Relaxed structures from a DFT study of interstitial H in amorphous In-Ga-Zn oxide (In:Ga:Zn = 2:1:1)

They can include metastable forms and reference structures, such as a clean host or a free molecule. Learned potentials proposed many of the starting structures, and made any amorphous part.

A periodic cell (Ga18HIn36O99Zn18, charge +1), relaxed in r2SCAN:
172
Lattice="12.999 0 0 0 12.999 0 0 0 12.999" pbc="T T T"
Zn 0.866 1.118 0.113
In 7.373 9.36 0.075
O 5.449 9.996 0.129
In 6.619 0.43 0.212
In 10.195 4.63 0.21
O 9.647 9.417 0.307
O 7.888 11.618 0.444
O 0.705 10.298 0.523
In 3.472 2.566 0.573
In 0.55 4.702 0.764
O 10.746 12.198 0.83
In 10.559 1.264 0.896
In 6.496 3.707 0.858
O 8.321 4.887 0.906
In 2.386 11.729 0.963
O 4.516 4.367 1.056
In 0.125 8.196 1.129
O 5.354 1.67 1.28
O 11.771 3.332 1.368
O 12.368 6.25 1.543
O 8.444 0.938 1.671
Ga 8.014 6.583 1.652
O 0.689 12.876 1.696
Zn 3.831 8.025 1.766
Zn 5.442 10.801 1.851
In 12.277 11.232 1.875
O 1.958 7.778 2.024
Ga 8.362 12.094 2.211
O 9.708 6.903 2.317
O 7.603 8.923 2.33
O 11.793 9.229 2.322
O 3.839 11.912 2.41
In 9.729 9.024 2.523
O 2.892 1.981 2.663
O 1.644 4.8 2.708
O 6.619 11.977 2.815
Zn 4.621 0.814 2.896
O 7.099 3.687 2.896
O 6.636 6.506 2.912
O 11.031 1.236 2.963
O 4.826 9.175 2.974
O 9.604 11.132 3.146
Ga 11.851 2.877 3.172
Zn 1.39 0.722 3.272
In 11.364 6.203 3.385
Ga 1.765 6.562 3.397
In 7.937 1.931 3.49
Ga 6.345 8.286 3.613
Ga 2.135 3.346 3.704
O 0.468 2.405 4.025
O 11.127 4.274 4.037
Zn 3.766 10.684 3.983
Ga 6.965 5.065 4.085
O 12.504 11.326 4.052
O 0.163 6.859 4.246
O 5.965 1.316 4.268
O 3.259 6.816 4.406
In 10.777 12.719 4.392
O 8.596 0.166 4.565
O 9.932 8.78 4.633
O 2.124 12.793 4.725
O 2.513 9.661 4.978
Zn 11.582 9.786 5.038
In 6.581 12.303 4.977
O 9.034 2.804 5.068
Zn 8.947 10.441 5.07
O 8.256 5.768 5.249
O 2.95 3.589 5.301
O 5.656 4.587 5.291
O 7.124 10.254 5.339
O 4.647 11.796 5.295
Zn 3.846 5.298 5.406
O 5.925 7.874 5.397
In 1.14 11.133 5.528
Zn 5.458 2.664 5.588
O 10.953 6.375 5.756
Zn 9.291 7.416 5.848
In 10.101 4.394 5.928
O 10.425 11.254 5.948
O 11.667 0.614 6.043
Zn 12.969 2.021 5.967
Ga 12.684 7.039 6.02
In 3.701 8.224 6.009
Ga 3.433 12.959 6.042
O 12.672 8.842 6.284
In 8.582 1.339 6.417
Zn 6.778 6.396 6.498
O 4.282 1.441 6.761
Ga 6.692 9.318 6.869
O 6.897 2.428 7.044
O 11.865 3.374 7.023
O 7.162 12.788 7.002
O 1.39 1.414 7.063
Zn 2.717 2.745 7.084
O 3.749 6.333 7.123
O 0.731 6.101 7.159
O 2.652 11.773 7.226
O 8.06 8.033 7.282
O 0.037 11.408 7.311
Ga 11.317 12.217 7.362
O 5.019 9.021 7.636
O 9.046 4.306 7.736
O 2.359 8.82 7.843
O 9.824 0.574 7.871
Zn 0.529 9.538 7.873
O 6.388 5.42 8.061
Zn 11.267 1.953 8.248
Ga 7.263 3.811 8.19
In 5.75 0.941 8.316
In 12.936 4.657 8.412
O 2.567 4.056 8.526
In 2.224 6.847 8.538
O 7.319 10.319 8.516
In 8.519 12.062 8.543
In 1.302 12.918 8.517
In 4.493 4.871 8.607
In 3.611 10.432 8.597
O 10.373 11.01 8.659
O 12.215 0.307 9.044
O 5.405 2.973 9.106
O 11.154 5.522 9.126
O 4.774 12.176 9.178
In 8.375 8.697 9.397
Ga 9.634 4.499 9.52
Zn 5.247 7.813 9.547
O 12.927 9.224 9.637
O 7.342 0.343 9.754
O 10.436 2.771 9.829
O 0.299 3.193 9.843
Ga 11.276 9.914 9.807
O 2.502 1.058 9.874
O 7.91 3.617 9.941
O 0.751 6.27 9.917
O 1.977 11.351 9.882
O 3.944 6.391 9.982
O 7.031 7.386 10.214
O 10.262 8.43 10.239
O 4.834 9.583 10.348
In 2.272 3.018 10.406
In 6.274 11.252 10.43
In 11.523 6.722 10.745
Ga 11.594 12.882 10.714
In 8.656 1.825 10.813
Zn 5.909 3.271 10.945
O 9.767 0.016 11.021
In 3.468 12.629 11.031
O 8.039 10.216 11.124
O 9.38 5.614 11.177
O 2.394 8.495 11.203
O 11.702 11.079 11.246
In 11.919 2.97 11.331
In 1.006 10.082 11.32
Ga 7.603 6.179 11.509
Ga 1.409 6.994 11.483
O 3.922 3.451 11.557
O 5.424 12.551 11.817
O 6.216 5.029 11.904
O 12.269 1.011 12.04
Ga 4.04 9.199 12.031
O 11.939 4.941 12.094
O 12.795 7.838 12.067
O 7.062 2.251 12.235
O 3.023 10.809 12.245
In 9.647 11.301 12.239
In 4.146 5.584 12.334
O 9.973 2.636 12.454
O 2.02 5.72 12.593
H 9.943 8.674 12.764
O 2.741 0.558 12.86
O 1.39 2.969 12.887
O 7.741 7.333 12.98
O 4.354 7.584 12.986

A periodic cell (Ga18HIn36O99Zn18, charge +1), relaxed in HSE06:
172
Lattice="12.999 0 0 0 12.999 0 0 0 12.999" pbc="T T T"
O 7.758 7.339 0.006
Zn 0.855 1.106 0.114
O 1.39 2.947 0.117
In 7.376 9.359 0.085
O 5.45 9.965 0.135
In 6.594 0.419 0.198
In 10.206 4.542 0.225
O 9.62 9.441 0.309
O 7.881 11.654 0.443
O 0.704 10.294 0.469
In 3.46 2.537 0.608
In 0.555 4.715 0.791
O 8.322 4.898 0.832
O 10.767 12.219 0.811
In 10.535 1.263 0.937
In 6.499 3.685 0.873
In 2.37 11.722 0.922
O 4.529 4.329 1.062
In 0.126 8.188 1.097
O 5.35 1.642 1.283
O 11.689 3.329 1.4
O 12.383 6.252 1.56
O 8.457 0.95 1.701
Ga 8.043 6.562 1.653
Zn 3.821 8.013 1.738
O 0.697 12.844 1.694
In 12.276 11.226 1.85
Zn 5.433 10.788 1.856
O 1.945 7.789 2.023
O 11.777 9.236 2.234
Ga 8.34 12.11 2.218
O 9.709 6.908 2.35
O 7.605 8.95 2.336
O 3.803 11.878 2.362
In 9.731 9.029 2.522
O 2.925 1.981 2.708
O 1.652 4.835 2.732
O 6.595 12.005 2.799
Zn 4.658 0.772 2.923
O 7.182 3.712 2.876
O 6.66 6.501 2.897
O 11.042 1.226 2.987
O 4.819 9.152 2.964
O 9.598 11.144 3.121
Zn 1.401 0.748 3.236
Ga 11.833 2.878 3.194
In 11.367 6.19 3.382
Ga 1.739 6.595 3.414
In 7.969 1.945 3.505
Ga 6.349 8.274 3.591
Ga 2.137 3.365 3.698
O 0.465 2.432 4.012
Zn 3.741 10.679 3.951
O 12.477 11.298 4.038
O 11.117 4.279 4.053
Ga 6.975 5.071 4.084
O 6.028 1.356 4.268
O 0.133 6.881 4.254
In 10.788 12.71 4.402
O 3.213 6.86 4.451
O 8.608 0.161 4.575
O 9.929 8.791 4.625
O 2.032 12.887 4.774
O 2.466 9.716 4.961
Zn 8.954 10.464 5.023
In 6.582 12.329 4.973
O 9.048 2.792 5.096
Zn 11.572 9.781 5.098
O 4.601 11.972 5.092
O 2.939 3.641 5.29
O 5.651 4.59 5.261
O 8.258 5.759 5.258
O 7.137 10.313 5.321
Zn 3.857 5.339 5.413
O 5.97 7.874 5.369
In 1.116 11.188 5.502
Zn 5.489 2.672 5.599
O 10.935 6.362 5.775
Zn 9.282 7.419 5.834
In 10.102 4.391 5.941
Ga 3.412 0.003 6.016
O 11.679 0.601 6.048
Zn 12.973 2.017 5.959
Ga 12.662 7.015 6.035
In 3.671 8.284 5.99
O 10.424 11.257 5.951
O 12.623 8.802 6.34
In 8.568 1.325 6.419
Zn 6.789 6.42 6.502
O 4.292 1.455 6.757
Ga 6.681 9.36 6.821
Zn 2.721 2.761 7.029
O 11.863 3.377 7.037
O 7.141 12.792 7.003
O 1.359 1.474 7.127
O 6.909 2.428 7.073
O 0.73 6.06 7.14
O 3.803 6.385 7.146
O 2.664 11.815 7.204
O 8.028 8.062 7.277
O 4.93 9.34 7.334
O 0.045 11.399 7.293
Ga 11.321 12.207 7.367
O 9.068 4.307 7.752
O 9.81 0.563 7.854
O 2.358 8.805 7.854
Zn 0.534 9.532 7.878
O 6.414 5.402 8.05
Zn 11.26 1.931 8.227
Ga 7.296 3.808 8.206
In 5.751 0.943 8.324
In 12.926 4.659 8.424
O 2.635 4.067 8.48
In 2.234 6.825 8.49
O 7.316 10.315 8.529
In 8.511 12.06 8.535
In 1.305 12.916 8.501
In 4.534 4.88 8.592
In 3.615 10.451 8.552
O 10.361 11.012 8.655
O 12.212 0.282 9.032
O 5.404 2.967 9.133
O 11.17 5.512 9.167
O 4.784 12.167 9.189
In 8.352 8.688 9.387
Ga 9.658 4.473 9.529
O 7.346 0.342 9.741
O 12.921 9.278 9.653
O 10.464 2.756 9.832
Ga 11.251 9.911 9.814
O 2.519 1.034 9.854
O 0.367 3.249 9.88
O 0.795 6.273 9.87
O 2 11.348 9.855
O 7.938 3.602 9.953
Zn 5.271 7.647 9.969
O 3.938 6.29 10.051
O 10.243 8.415 10.204
In 2.358 3.001 10.293
O 7.113 7.321 10.267
O 4.85 9.513 10.332
In 6.27 11.226 10.416
Ga 11.578 12.874 10.704
In 8.658 1.812 10.819
In 11.456 6.692 10.799
O 9.754 0.017 11.013
Zn 5.897 3.262 10.969
In 3.479 12.625 11.018
O 8.015 10.21 11.14
O 9.419 5.583 11.202
O 2.379 8.482 11.246
O 11.637 11.079 11.248
In 11.947 2.954 11.31
In 1.036 10.084 11.287
Ga 1.398 6.965 11.454
O 3.887 3.413 11.586
Ga 7.655 6.122 11.591
O 5.428 12.521 11.803
O 6.211 5.016 11.922
O 12.31 1.011 11.98
Ga 4.028 9.205 12.038
O 11.942 4.889 12.121
O 12.77 7.766 12.056
O 7.063 2.235 12.247
O 3.034 10.81 12.217
In 9.63 11.324 12.246
O 9.984 2.582 12.446
In 4.116 5.533 12.368
O 2.004 5.712 12.593
O 2.729 0.543 12.833
H 9.931 8.709 12.768
O 4.355 7.559 12.956

A periodic cell (Ga18HIn36O99Zn18, charge -1), relaxed in r2SCAN:
172
Lattice="12.999 0 0 0 12.999 0 0 0 12.999" pbc="T T T"
In 7.487 9.344 0.001
O 5.549 9.995 0.056
In 6.621 0.461 0.19
Zn 0.783 1.274 0.295
O 9.55 9.506 0.368
O 7.873 11.748 0.376
In 3.494 2.545 0.516
O 0.711 10.324 0.541
In 0.576 4.645 0.75
In 10.614 1.336 0.943
In 6.489 3.729 0.871
O 10.781 12.266 0.872
O 4.502 4.357 1.036
O 8.249 4.917 0.988
In 2.37 11.758 0.966
In 0.135 8.192 1.13
O 5.352 1.677 1.266
O 12.312 2.886 1.393
O 12.484 6.228 1.592
O 8.476 0.977 1.695
Ga 7.947 6.664 1.683
Zn 3.826 8.021 1.75
Zn 5.489 10.776 1.792
O 0.693 12.887 1.758
In 12.278 11.238 1.891
O 1.966 7.796 2.055
Ga 8.394 12.114 2.148
O 7.591 8.773 2.34
O 9.671 6.885 2.366
In 9.745 9.029 2.405
O 11.841 9.223 2.371
O 3.881 11.9 2.377
O 2.893 1.964 2.645
O 1.685 4.758 2.721
O 6.664 11.93 2.799
Zn 4.626 0.8 2.869
O 7.035 3.64 2.932
O 6.541 6.461 2.928
O 4.824 9.178 2.947
O 10.96 1.279 3.055
O 9.605 11.154 3.137
Ga 11.984 2.81 3.203
Zn 1.413 0.709 3.329
In 11.357 6.19 3.347
Ga 1.75 6.532 3.378
In 7.967 1.929 3.504
Ga 6.309 8.251 3.619
Ga 2.187 3.318 3.728
O 11.169 4.232 3.957
Zn 3.778 10.686 3.957
Ga 6.945 5.046 4.086
O 12.512 11.339 4.067
O 0.544 2.371 4.152
O 5.951 1.28 4.253
O 0.159 6.813 4.25
O 3.227 6.784 4.426
In 10.764 12.714 4.408
O 8.588 0.172 4.603
O 9.939 8.774 4.565
O 2.188 12.716 4.709
O 2.522 9.653 4.956
Zn 11.581 9.764 4.968
Zn 8.954 10.421 5.006
In 6.596 12.283 4.959
O 9.04 2.809 5.091
O 8.246 5.759 5.23
O 3.043 3.527 5.314
O 5.664 4.577 5.324
O 7.131 10.226 5.3
O 4.679 11.722 5.328
Zn 3.857 5.284 5.419
O 5.888 7.863 5.403
In 1.14 11.103 5.533
Zn 5.413 2.64 5.556
O 10.94 6.359 5.736
Zn 9.272 7.416 5.766
In 10.13 4.38 5.896
O 10.417 11.239 5.94
Ga 12.672 7.028 6.008
In 3.686 8.215 6.001
O 11.647 0.621 6.071
Zn 12.95 2.038 6.058
Ga 3.464 12.896 6.055
O 12.675 8.841 6.241
In 8.59 1.33 6.435
Zn 6.789 6.384 6.513
O 4.285 1.388 6.76
Ga 6.683 9.31 6.836
O 1.408 1.365 7.05
O 6.881 2.411 6.991
O 7.158 12.779 7.007
Zn 2.735 2.699 7.128
O 11.843 3.408 7.074
O 3.756 6.319 7.128
O 0.685 6.105 7.185
O 8.041 8.004 7.231
O 2.644 11.738 7.236
O 0.03 11.4 7.308
Ga 11.305 12.213 7.364
O 5.009 9.009 7.631
O 9.049 4.337 7.713
O 2.355 8.81 7.823
O 9.81 0.586 7.909
Zn 0.515 9.512 7.852
Ga 7.258 3.78 8.135
O 6.389 5.395 8.075
In 5.753 0.917 8.316
Zn 11.28 1.959 8.306
O 7.31 10.311 8.436
O 2.577 4.021 8.539
In 12.869 4.739 8.523
In 2.238 6.833 8.523
In 1.292 12.898 8.527
In 4.491 4.84 8.633
In 3.604 10.426 8.619
In 8.506 12.044 8.551
O 10.376 11.037 8.65
O 12.212 0.296 9.058
O 5.377 2.927 9.065
O 4.766 12.175 9.182
O 11.137 5.559 9.355
In 8.351 8.728 9.352
Ga 9.591 4.483 9.496
Zn 5.194 7.855 9.462
O 12.935 9.245 9.618
O 7.338 0.296 9.786
O 0.246 3.148 9.805
Ga 11.282 9.933 9.788
O 2.49 1.059 9.858
O 10.419 2.775 9.87
O 7.874 3.462 9.856
O 0.861 6.197 9.918
O 1.972 11.346 9.908
O 3.967 6.393 9.972
O 10.246 8.454 10.09
O 6.958 7.468 10.164
O 4.829 9.616 10.329
In 2.215 3.007 10.445
In 6.258 11.291 10.482
Ga 11.618 12.888 10.749
In 8.683 1.8 10.853
Zn 5.923 3.234 10.899
O 9.106 5.533 11.026
In 11.309 6.83 11.018
O 8.049 10.27 11.041
In 3.42 12.639 11.048
O 9.796 0.02 11.09
O 2.44 8.493 11.145
O 11.727 11.076 11.242
In 1.005 10.041 11.336
In 11.912 2.976 11.37
Ga 7.432 6.236 11.443
O 3.948 3.433 11.509
Ga 1.436 6.996 11.458
O 6.147 5.005 11.837
O 5.364 12.613 11.821
O 12.293 1.023 12.047
O 12.9 7.926 12.05
Ga 4.073 9.202 12.02
O 7.081 2.279 12.239
O 11.976 4.863 12.187
In 4.124 5.575 12.312
O 3.042 10.791 12.279
In 9.703 11.265 12.3
O 10 2.764 12.552
O 2.029 5.767 12.635
O 1.486 3.008 12.701
H 10.445 6.844 12.71
O 2.672 0.57 12.874
In 9.993 4.927 12.955
O 7.576 7.284 12.966
O 4.345 7.589 12.977

A periodic cell (Ga18HIn36O99Zn18, charge -1), relaxed in HSE06:
172
Lattice="12.999 0 0 0 12.999 0 0 0 12.999" pbc="T T T"
O 5.555 9.977 0.07
In 6.602 0.467 0.162
Zn 0.807 1.229 0.248
O 9.513 9.548 0.386
O 7.868 11.8 0.379
In 3.491 2.542 0.523
O 0.723 10.329 0.507
In 0.564 4.638 0.748
In 6.495 3.723 0.882
In 2.384 11.749 0.949
O 10.809 12.289 0.864
In 10.606 1.345 0.978
O 4.518 4.34 1.027
O 8.241 4.928 0.967
In 0.131 8.188 1.103
O 5.348 1.664 1.253
O 12.241 2.918 1.405
O 12.505 6.23 1.596
O 8.495 0.992 1.73
Ga 7.96 6.675 1.677
Zn 3.801 8.012 1.744
O 0.716 12.868 1.748
Zn 5.492 10.761 1.807
In 12.292 11.239 1.87
O 1.941 7.798 2.056
Ga 8.378 12.135 2.158
O 11.829 9.241 2.289
O 9.677 6.896 2.377
O 7.596 8.754 2.354
In 9.747 9.038 2.406
O 3.869 11.883 2.37
O 2.903 1.97 2.651
O 1.677 4.761 2.721
O 6.661 11.925 2.814
Zn 4.641 0.79 2.864
O 7.077 3.64 2.922
O 6.548 6.446 2.912
O 4.817 9.161 2.941
O 10.98 1.264 3.076
O 9.597 11.167 3.127
Ga 11.975 2.81 3.215
Zn 1.427 0.713 3.316
In 11.356 6.165 3.323
Ga 1.72 6.535 3.378
In 7.979 1.932 3.524
Ga 6.295 8.222 3.601
Ga 2.177 3.321 3.722
O 11.166 4.233 3.975
Zn 3.786 10.679 3.961
O 0.54 2.372 4.145
Ga 6.946 5.041 4.079
O 12.51 11.316 4.06
O 5.972 1.285 4.248
O 0.127 6.804 4.251
O 3.19 6.795 4.433
In 10.773 12.703 4.414
O 8.594 0.173 4.618
O 9.943 8.785 4.56
O 2.174 12.739 4.729
O 2.53 9.674 4.987
Zn 11.571 9.772 5.031
Zn 8.953 10.43 4.978
In 6.6 12.295 4.968
O 9.048 2.806 5.108
O 8.231 5.763 5.228
O 3.016 3.542 5.308
O 5.651 4.563 5.288
O 7.141 10.265 5.34
O 4.678 11.759 5.297
Zn 3.852 5.288 5.401
O 5.882 7.875 5.388
In 1.142 11.123 5.523
Zn 5.432 2.634 5.562
O 10.924 6.343 5.758
Zn 9.273 7.416 5.755
In 10.133 4.375 5.91
O 10.416 11.243 5.943
Ga 12.653 7.003 6.012
In 3.687 8.215 6
O 11.661 0.605 6.069
Zn 12.953 2.033 6.062
Ga 3.465 12.9 6.059
O 12.657 8.807 6.273
In 8.588 1.327 6.436
Zn 6.797 6.404 6.513
O 4.295 1.388 6.76
Ga 6.689 9.328 6.845
O 6.895 2.412 7
O 7.158 12.79 7.013
O 1.401 1.375 7.081
Zn 2.737 2.7 7.109
O 11.843 3.408 7.093
O 3.768 6.321 7.113
O 0.672 6.079 7.182
O 8.035 8.019 7.231
O 2.653 11.747 7.244
O 0.043 11.389 7.292
Ga 11.319 12.209 7.362
O 5.011 9.028 7.618
O 9.057 4.344 7.724
O 2.368 8.797 7.836
O 9.81 0.59 7.894
Zn 0.526 9.5 7.859
Ga 7.27 3.777 8.142
O 6.39 5.378 8.051
In 5.764 0.921 8.317
Zn 11.273 1.951 8.309
O 7.326 10.32 8.45
O 2.626 4.005 8.539
In 12.845 4.757 8.546
In 2.249 6.809 8.488
In 8.514 12.055 8.542
In 1.299 12.893 8.53
In 4.509 4.844 8.634
In 3.609 10.43 8.611
O 10.377 11.05 8.649
O 12.217 0.282 9.055
O 5.394 2.926 9.072
O 4.776 12.177 9.171
O 11.134 5.57 9.398
In 8.348 8.736 9.356
Ga 9.596 4.479 9.503
Zn 5.196 7.86 9.463
O 12.935 9.301 9.634
O 7.346 0.293 9.776
O 0.271 3.197 9.838
Ga 11.271 9.948 9.801
O 2.472 1.046 9.882
O 10.433 2.78 9.879
O 7.892 3.447 9.854
O 0.892 6.201 9.887
O 3.971 6.397 9.943
O 1.993 11.345 9.904
O 10.241 8.461 10.075
O 6.969 7.469 10.155
O 4.828 9.619 10.326
In 2.237 3.002 10.422
In 6.263 11.29 10.457
Ga 11.604 12.886 10.744
In 8.686 1.799 10.856
Zn 5.918 3.241 10.909
O 9.083 5.517 11.032
In 3.431 12.631 11.04
O 9.789 0.032 11.089
In 11.259 6.842 11.055
O 8.034 10.277 11.052
O 2.434 8.489 11.178
In 1.034 10.042 11.327
O 11.678 11.086 11.253
In 11.919 2.967 11.372
Ga 7.419 6.243 11.448
Ga 1.431 6.983 11.439
O 3.931 3.428 11.518
O 6.128 5.019 11.826
O 5.372 12.603 11.796
O 12.316 1.025 12.012
O 12.888 7.887 12.039
Ga 4.08 9.198 12.019
O 7.083 2.283 12.246
O 11.946 4.835 12.208
In 4.115 5.565 12.328
O 3.06 10.792 12.271
In 9.69 11.296 12.319
O 9.99 2.724 12.547
O 2.021 5.748 12.613
H 10.418 6.828 12.721
O 1.491 2.994 12.763
O 2.694 0.556 12.866
In 9.964 4.865 12.925
O 7.579 7.294 12.962
O 4.333 7.58 12.974
In 7.484 9.345 12.986

A periodic cell (Ga18HIn36O99Zn18, charge +1), relaxed in r2SCAN:
172
Lattice="12.999 0 0 0 12.999 0 0 0 12.999" pbc="T T T"
O 4.359 7.573 0.036
In 7.502 9.364 0.008
O 5.532 9.974 0.114
In 6.63 0.404 0.191
Zn 0.803 1.2 0.201
O 9.649 9.445 0.267
O 7.885 11.672 0.418
O 0.704 10.376 0.536
In 3.495 2.494 0.625
In 0.564 4.685 0.732
In 10.601 1.355 0.935
In 6.552 3.591 0.942
O 8.193 4.927 0.94
O 10.786 12.28 0.859
In 2.382 11.78 1
In 0.259 8.266 1.084
O 4.589 4.256 1.246
O 5.379 1.603 1.31
O 12.056 3.13 1.369
O 12.61 6.315 1.57
O 8.467 0.96 1.688
Ga 7.937 6.679 1.663
O 0.687 12.919 1.748
Zn 3.889 8.042 1.831
Zn 5.494 10.792 1.83
In 12.272 11.262 1.906
O 9.773 6.832 2.078
O 2.024 7.816 2.06
Ga 8.403 12.106 2.179
O 7.661 8.751 2.334
In 9.812 9.007 2.336
O 11.897 9.229 2.359
O 3.877 11.905 2.419
O 2.912 1.965 2.708
O 1.704 4.776 2.696
O 6.675 11.927 2.831
Zn 4.654 0.788 2.942
O 6.573 6.484 2.948
O 10.959 1.289 3.045
O 7.13 3.631 2.967
O 4.882 9.2 3.01
O 9.637 11.128 3.113
Ga 11.905 2.876 3.19
Zn 1.394 0.734 3.328
In 11.37 6.201 3.269
Ga 1.727 6.546 3.369
In 8.007 1.896 3.535
Ga 2.159 3.344 3.741
Ga 6.38 8.282 3.664
O 11.099 4.289 3.973
Zn 3.779 10.688 3.981
O 0.491 2.412 4.1
Ga 6.944 5.048 4.093
O 12.536 11.342 4.07
O 0.129 6.82 4.241
O 5.985 1.279 4.311
O 3.214 6.811 4.414
In 10.769 12.701 4.406
O 9.968 8.707 4.487
O 8.607 0.14 4.62
O 2.147 12.822 4.778
Zn 11.616 9.727 4.928
O 2.508 9.695 4.984
Zn 8.979 10.362 4.961
In 6.613 12.255 4.986
O 9.035 2.787 5.139
O 8.225 5.775 5.243
O 2.969 3.585 5.345
O 5.659 4.573 5.326
O 7.15 10.187 5.29
O 4.677 11.738 5.343
Zn 3.865 5.3 5.379
O 5.888 7.863 5.432
Zn 5.451 2.647 5.604
In 1.136 11.163 5.564
O 10.884 6.357 5.761
Zn 9.264 7.44 5.786
In 10.054 4.41 5.921
O 10.432 11.177 5.911
Zn 12.918 2.01 5.991
Ga 12.591 7.008 5.988
In 3.703 8.242 5.968
O 11.67 0.56 6.066
Ga 3.489 12.934 6.058
O 12.626 8.804 6.288
In 8.54 1.322 6.465
Zn 6.789 6.373 6.544
O 4.258 1.439 6.794
Ga 6.669 9.304 6.848
O 11.761 3.339 7.034
O 7.125 12.775 7.026
O 6.867 2.432 7.086
Zn 2.713 2.756 7.142
O 0.597 5.983 7.108
O 3.726 6.33 7.106
O 1.291 1.536 7.191
O 8.031 8.007 7.245
O 0.017 11.393 7.35
O 2.619 11.823 7.252
Ga 11.275 12.163 7.342
O 4.974 9.033 7.642
O 8.962 4.423 7.753
O 2.295 8.847 7.822
O 9.795 0.537 7.884
Zn 0.444 9.527 7.89
O 6.297 5.447 8.128
Ga 7.195 3.833 8.221
Zn 11.204 1.912 8.278
In 2.072 6.83 8.293
In 5.728 0.95 8.353
In 12.878 4.539 8.41
O 7.271 10.298 8.473
O 2.503 4.087 8.611
In 3.553 10.462 8.594
In 8.475 12.04 8.58
In 1.265 12.965 8.55
In 4.404 4.914 8.678
O 10.348 11.024 8.654
O 12.195 0.333 9.077
O 5.328 3.005 9.117
O 11.178 5.49 9.199
O 4.75 12.171 9.19
In 8.344 8.689 9.358
Ga 9.581 4.537 9.517
Zn 5.141 7.907 9.461
O 12.897 9.171 9.687
O 7.324 0.354 9.773
O 10.4 2.8 9.849
Ga 11.247 9.933 9.801
O 2.489 1.089 9.907
O 7.859 3.566 9.941
O 0.757 6.42 9.938
O 1.939 11.367 9.9
O 0.282 3.258 9.964
O 3.643 6.578 9.952
O 10.262 8.4 10.028
O 6.892 7.465 10.158
O 4.68 9.592 10.379
In 6.22 11.221 10.454
In 2.245 3.022 10.557
In 11.711 6.862 10.629
In 8.652 1.823 10.835
Ga 11.586 12.938 10.751
Zn 5.886 3.249 10.961
O 8.031 10.255 11.046
O 9.762 0.024 11.084
O 9.187 5.649 11.093
In 3.443 12.654 11.054
Ga 2.082 6.819 11.155
O 11.749 11.117 11.216
In 0.94 10.171 11.344
In 11.844 3.059 11.396
Ga 7.434 6.247 11.445
O 3.962 3.396 11.663
O 2.183 8.531 11.687
O 6.111 5.045 11.828
O 5.396 12.565 11.812
O 12.239 1.084 12.065
O 11.85 5.062 12.142
Ga 4.024 9.243 12.132
O 7.062 2.249 12.26
O 12.08 8.197 12.257
O 3.045 10.87 12.284
In 9.705 11.286 12.304
O 9.949 2.76 12.514
O 2.113 5.629 12.504
H 11.204 8.556 12.541
In 4.226 5.504 12.652
O 1.45 2.992 12.82
O 2.693 0.58 12.886
In 9.956 4.872 12.986
O 7.578 7.312 12.952
